Relaxed crystal structures

U2CuGa3 (Pmm2), relaxed in r2SCAN:
{"group": "Pmm2", "cell": {"a": 2.929, "b": 4.68, "c": 8.082}, "sites": [["U", "1a", 0, 0, 0], ["U", "1b", 0, 0.5, 0.4988], ["Cu", "1c", 0.5, 0, 0.3306], ["Ga", "1c", 0.5, 0, 0.6556], ["Ga", "1d", 0.5, 0.5, 0.1745], ["Ga", "1d", 0.5, 0.5, 0.8328]]}

UCuSn (P63mc), relaxed in r2SCAN:
{"group": "P6_3mc", "cell": {"a": 4.594, "c": 7.43}, "sites": [["U", "2a", 0, 0, 0.25], ["Cu", "2b", "1/3", "2/3", 0.4382], ["Sn", "2b", "1/3", "2/3", 0.0122]]}

CuUNS (P4/nmm), relaxed in r2SCAN:
{"group": "P4/nmm", "origin": 2, "cell": {"a": 3.81, "c": 8.559}, "sites": [["U", "2c", 0.25, 0.25, 0.1393], ["Cu", "2b", 0.75, 0.25, 0.5], ["S", "2c", 0.25, 0.25, 0.6684], ["N", "2a", 0.75, 0.25, 0]]}

U2CuP3S (P4/nmm), relaxed in r2SCAN:
{"group": "P4/nmm", "origin": 2, "cell": {"a": 3.775, "c": 18.025}, "sites": [["Cu", "2a", 0.75, 0.25, 0], ["U", "2c", 0.25, 0.25, 0.147], ["U", "2c", 0.25, 0.25, 0.6065], ["P", "2c", 0.25, 0.25, 0.9183], ["P", "4f", 0.75, 0.25, 0.2689], ["S", "2c", 0.25, 0.25, 0.4401]]}

UCuPN (P4/nmm), relaxed in r2SCAN:
{"group": "P4/nmm", "origin": 2, "cell": {"a": 3.767, "c": 8.123}, "sites": [["U", "2c", 0.25, 0.25, 0.15], ["Cu", "2b", 0.75, 0.25, 0.5], ["P", "2c", 0.25, 0.25, 0.6745], ["N", "2a", 0.75, 0.25, 0]]}

UCuAsN (P4/nmm), relaxed in r2SCAN:
{"group": "P4/nmm", "origin": 2, "cell": {"a": 3.83, "c": 8.382}, "sites": [["U", "2c", 0.25, 0.25, 0.1424], ["Cu", "2b", 0.75, 0.25, 0.5], ["As", "2c", 0.25, 0.25, 0.6815], ["N", "2a", 0.75, 0.25, 0]]}

UCuPO (P4/nmm), relaxed in r2SCAN:
{"group": "P4/nmm", "origin": 2, "cell": {"a": 3.788, "c": 8.269}, "sites": [["U", "2c", 0.25, 0.25, 0.1647], ["Cu", "2b", 0.75, 0.25, 0.5], ["P", "2c", 0.25, 0.25, 0.6723], ["O", "2a", 0.75, 0.25, 0]]}

U3Cu4P4N2 (I4/mmm), relaxed in r2SCAN:
{"group": "I4/mmm", "cell": {"a": 3.754, "c": 27.594}, "sites": [["U", "2a", 0, 0, 0], ["U", "4e", 0, 0, 0.2944], ["Cu", "8g", 0, 0.5, 0.1024], ["P", "4e", 0, 0, 0.4501], ["P", "4e", 0, 0, 0.1531], ["N", "4d", 0, 0.5, 0.25]]}
